Relaxed surfaces of PbSn2O6 (P21/c)

Miller indices refer to the conventional cell with roughly a = 8.3 Å, b = 4.8 Å, c = 5.8 Å, beta = 103.0°. A slab's termination, or an adsorbate's site, needn't be the most stable one. Unless it was free, the lattice is the bulk crystal's, which may come from another functional.

A (011) slab (36 O, 6 Pb and 12 Sn atoms), relaxed in r2SCAN:
54
Lattice="7.5522 0 0 -1.4267 8.1407 0 0 0 25.0565" pbc="T T F"
O 0.012 0.777 7.159
O 3.916 3.999 7.733
O 0.331 5.906 7.919
O 4.912 1.382 8.051
Sn 6.79 2.162 8.334
Sn 3.016 2.378 8.302
O 1.115 3.131 8.402
O 2.561 0.449 8.474
Pb -0.788 7.5 8.577
O 4.799 6.563 8.721
Pb 2.955 7.581 8.911
O 6.313 3.878 9.291
Sn 4.441 4.713 9.576
Sn 0.66 4.798 9.594
O 2.542 5.622 9.695
O 7.266 1.038 9.912
O 3.55 2.899 10.184
O -0.2 6.444 10.484
O 4.533 0.157 10.903
O 0.848 3.621 11.322
O 4.765 5.357 11.497
O 1.909 0.923 11.73
Sn 0.007 1.782 11.778
Sn 3.73 1.779 11.879
O 5.682 2.587 12.023
O 1.914 6.056 12.53
Pb 0.003 7.068 12.528
Pb 3.779 7.068 12.528
O 5.643 8.079 12.526
O 3.302 3.408 13.033
Sn 5.254 4.215 13.177
Sn 1.425 4.212 13.278
O -0.477 5.072 13.327
O 4.219 0.638 13.56
O 0.584 2.373 13.735
O 4.451 5.838 14.153
O 0.205 7.691 14.572
O 5.435 3.095 14.873
O 1.719 4.957 15.144
O 6.442 0.372 15.362
Sn 0.772 1.197 15.462
Sn 4.543 1.282 15.481
O 2.671 2.116 15.766
Pb 4.603 6.554 16.146
O 2.758 7.572 16.336
Pb 0.793 6.635 16.479
O 6.423 5.546 16.583
O 0.317 2.864 16.654
Sn 2.194 3.832 16.723
Sn 5.968 3.616 16.755
O 4.072 4.613 17.006
O 1.101 0.089 17.137
O 5.068 1.995 17.323
O 1.42 5.218 17.897

A (111) slab (48 O, 8 Pb and 16 Sn atoms), relaxed in r2SCAN:
72
Lattice="7.5522 0 0 1.6347 9.421 0 0 0 26.9884" pbc="T T F"
O 7.915 4.366 7.261
O 6.142 7.373 7.547
O 6.325 1.966 7.804
O 3.58 0.764 7.976
O 4.748 4.517 8.157
Sn 4.496 2.426 8.448
Sn 0.515 2.711 8.419
Pb 6.707 5.616 8.424
O 2.515 3.285 8.555
O 3.465 7.698 8.638
Pb 2.922 5.461 8.721
O 8.688 6.605 8.812
Sn 5.377 8.496 9.022
Sn 1.668 8.493 9.276
O 0.907 0.915 9.41
O 7.362 9.129 9.739
O 7.35 3.959 9.83
O 5.798 6.782 10.202
O 4.781 2.441 10.445
O 3.088 5.391 10.847
O 3.325 0.041 10.882
O 2.217 8.3 11.213
Sn 1.501 0.72 11.513
Sn 5.258 0.68 11.513
O 1.899 2.716 11.574
O 7.115 1.492 11.847
Pb 7.522 3.686 11.898
O 8.023 5.847 11.923
Pb 3.783 3.662 11.961
Sn 6.11 6.66 12.211
O 5.63 4.66 12.252
Sn 2.303 6.582 12.353
O 7.041 8.427 12.67
O 4.243 7.225 12.887
O 4.403 1.868 12.975
O 1.753 0.517 13.524
O 2.743 4.865 13.465
O 7.646 3.513 14.013
O 1.888 7.577 14.101
O 6.642 6.375 14.319
Sn 3.828 8.22 14.635
O 6.418 0.722 14.737
Sn 7.573 8.142 14.778
Pb 0.713 1.719 15.028
Pb 4.527 1.696 15.091
O 4.933 3.89 15.141
O 5.66 8.955 15.065
O 2.597 2.665 15.415
Sn 2.995 4.662 15.475
Sn 6.79 4.702 15.475
O 3.913 6.502 15.775
O 1.171 5.34 16.106
O 3.042 9.412 16.141
O 7.267 2.94 16.543
O 7.885 8.02 16.787
O 4.698 1.423 17.158
O 6.321 5.674 17.25
O 3.589 4.467 17.579
Sn 4.463 6.309 17.712
Sn 8.305 6.307 17.967
O 4.995 8.198 18.177
Pb 3.209 9.341 18.267
O 1.981 2.097 18.433
O 2.666 7.105 18.351
Sn 7.552 2.956 18.541
Sn 3.981 2.67 18.57
Pb 6.976 9.186 18.565
O 7.3 0.864 18.832
O 0.916 4.617 19.012
O 5.723 3.416 19.184
O 7.541 7.43 19.441
O 4.133 1.015 19.727

A (001) slab (48 O, 8 Pb and 16 Sn atoms), relaxed in r2SCAN:
72
Lattice="4.8084 0 0 0 16.5296 0 0 0 25.912" pbc="T T F"
O 0.587 11.387 7.053
O 3.45 7.905 7.28
Pb 4.487 9.615 7.555
O 1.138 5.941 7.816
O 1.023 14.232 7.877
O 3.828 3.024 8.251
O 1.689 0.647 8.38
Sn 0.062 12.668 8.615
Sn 0.065 4.587 8.73
O 1.279 8.978 8.82
O 3.535 11.04 8.799
Sn 2.304 7.213 8.866
Sn 2.215 15.373 9.002
O 3.411 13.773 9.548
O 3.487 5.709 9.629
Pb 2.633 1.965 9.713
O 1.341 3.815 10.035
O 3.618 16.523 10.099
O 3.507 8.398 10.201
O 1.182 12.084 10.171
Pb 2.315 10.22 10.322
O 1.275 6.677 10.662
O 1.279 14.883 10.74
O 3.514 3.288 11.271
Sn 2.426 5.053 11.321
O 1.072 1.263 11.353
Sn 2.366 13.288 11.434
O 3.386 11.541 11.63
Sn 4.735 7.801 11.74
O 0.908 9.588 11.744
Sn 4.767 16.077 11.72
O 3.741 6.155 12.429
O 3.722 14.427 12.437
Pb 0.129 2.605 12.706
O 1.244 4.499 12.855
O 3.683 0.77 12.96
O 1.125 12.709 12.952
O 3.565 8.98 13.057
Pb 4.68 10.874 13.206
O 1.067 7.325 13.483
O 1.086 15.582 13.475
O 3.9 3.892 14.168
Sn 0.073 5.678 14.172
Sn 0.042 13.932 14.192
O 1.422 1.938 14.282
Sn 2.443 0.192 14.478
Sn 2.383 8.426 14.591
O 1.294 10.192 14.641
O 3.736 12.217 14.559
O 3.534 6.802 15.25
O 3.529 15.127 15.172
Pb 2.493 3.259 15.59
O 3.627 1.396 15.741
O 1.302 5.081 15.711
O 1.19 13.486 15.813
O 3.467 9.664 15.877
Pb 2.175 11.514 16.199
O 1.321 7.771 16.283
O 1.397 16.237 16.364
Sn 2.593 14.636 16.91
Sn 2.504 6.267 17.046
O 1.274 2.439 17.113
O 3.529 4.502 17.092
Sn 4.743 8.893 17.182
Sn 4.746 0.812 17.297
O 3.12 12.833 17.532
O 0.98 10.456 17.661
O 3.785 15.777 18.035
O 3.67 7.538 18.096
Pb 0.321 3.864 18.357
O 1.358 5.575 18.632
O 4.221 2.092 18.859

A (21-1) slab (48 O, 8 Pb and 16 Sn atoms), relaxed in r2SCAN:
72
Lattice="7.5522 0 0 0.0026 10.1879 0 0 0 25.7292" pbc="T T F"
O 1.021 6.991 7.297
O 4.384 0.256 7.408
O 2.531 2.814 7.498
O 7.126 9.465 7.591
O 7.296 4.109 7.7
O 5.624 6.79 8.238
Sn 5.339 8.894 8.201
Sn 1.299 8.717 8.282
Pb 4.219 2.067 8.438
Pb 0.683 2.408 8.449
O 3.338 8.035 8.373
Sn 0.002 5.894 8.593
Sn 3.752 6.116 8.923
O 1.735 0.402 8.999
O 6.297 1.721 9.204
O 4.538 4.228 9.216
O 1.944 5.341 9.383
O 0.461 7.713 9.834
O 5.377 9.227 10.201
O 3.987 1.471 10.507
O 1.33 2.61 10.488
O 7.089 5.112 10.473
O 4.248 6.46 10.844
Sn 2.138 0.815 11.061
Sn 5.927 0.865 11.07
Pb 5.229 4.481 11.286
O 2.599 9.002 11.331
O 0.223 0.048 11.439
Pb 1.429 4.579 11.376
Sn 0.648 8.226 11.769
Sn 4.465 8.266 11.784
O 6.219 2.651 11.972
O 3.354 3.934 12.14
O 1.488 6.461 12.397
O 6.361 7.616 12.388
O 5.024 10.087 12.673
O 2.326 1.264 13.057
O 0.988 3.735 13.342
O 5.861 4.89 13.332
O 3.995 7.417 13.589
O 1.131 8.7 13.757
Sn 2.884 3.085 13.945
Sn 6.702 3.125 13.96
O 7.124 1.115 14.29
O 4.75 2.349 14.399
Pb 5.92 6.772 14.353
Pb 2.121 6.87 14.443
Sn 1.419 0.298 14.66
Sn 5.209 0.348 14.668
O 3.102 4.891 14.885
O 6.02 8.74 15.241
O 3.362 9.88 15.222
O 0.261 6.239 15.256
O 1.972 2.124 15.528
O 6.889 3.638 15.895
O 5.405 6.01 16.346
O 2.811 7.123 16.513
O 1.053 9.63 16.526
O 5.612 0.761 16.73
Sn 3.597 5.235 16.807
Sn 7.347 5.457 17.137
Pb 6.667 8.943 17.28
Pb 3.13 9.284 17.291
Sn 6.051 2.634 17.447
O 4.012 3.316 17.357
Sn 2.01 2.457 17.529
O 1.725 4.561 17.492
O 0.053 7.242 18.03
O 0.223 1.886 18.138
O 4.819 8.537 18.231
O 2.963 0.907 18.321
O 6.328 4.36 18.432
